Relaxed surfaces of CsZr2Sc2N5 (Cmmm)

Miller indices refer to the conventional cell with roughly a = 4.3 Å, b = 16.2 Å, c = 4.3 Å. A slab's termination, or an adsorbate's site, needn't be the most stable one. Unless it was free, the lattice is the bulk crystal's, which may come from another functional.

A (021) slab (6 Cs, 30 N, 12 Sc and 12 Zr atoms), relaxed in r2SCAN:
60
Lattice="8.8995 0 0 -2.2249 9.2935 0 0 0 27.3182" pbc="T T F"
Cs 4.445 8.58 7.83
N 6.669 2.257 8.903
N 2.22 2.304 8.983
Zr 0.055 1.894 9.155
Zr 4.398 1.895 9.163
Sc -0.004 5.714 9.731
N 2.24 5.82 9.65
N 6.661 5.806 9.65
Sc 4.454 5.654 9.816
N 4.483 0.05 9.882
N 8.868 0.052 9.882
Sc 2.213 3.838 10.413
Sc 6.685 3.794 10.362
N -0.002 3.602 10.527
N 4.45 3.577 10.551
Zr 2.213 7.543 10.881
Zr 6.686 7.541 10.882
N -0.001 7.122 11.118
N 4.452 7.155 11.108
Cs 2.224 0.877 11.797
Cs 6.677 0.905 11.809
N 2.223 3.988 12.595
N 6.676 3.991 12.582
Zr -0.008 3.597 12.765
Zr 4.456 3.591 12.77
N 2.223 7.512 13.14
N 6.678 7.519 13.134
Sc 0.003 7.312 13.288
Sc 4.448 7.323 13.275
N 0 1.766 13.659
N 4.45 1.766 13.659
Sc 2.227 5.502 14.043
Sc 6.672 5.514 14.031
N -0.003 5.307 14.184
N 4.452 5.314 14.179
Zr 2.218 9.235 14.549
Zr 6.683 9.229 14.553
N -0.001 8.834 14.736
N 4.451 8.838 14.723
Cs 2.223 2.627 15.509
Cs 6.676 2.655 15.522
N 2.222 5.671 16.21
N 6.676 5.704 16.2
Zr -0.012 5.285 16.437
Zr 4.462 5.283 16.437
N 2.225 9.249 16.767
N 6.677 9.223 16.792
Sc 4.462 8.987 16.905
Sc -0.011 9.031 16.957
N 0.032 3.48 17.436
N 4.417 3.482 17.436
Sc 2.221 7.171 17.503
Sc 6.679 7.112 17.587
N 0.014 7.02 17.668
N 4.434 7.005 17.668
Zr -0.055 1.638 18.163
Zr 4.501 1.637 18.155
N 6.679 1.228 18.335
N 2.23 1.275 18.415
Cs 2.229 4.246 19.489
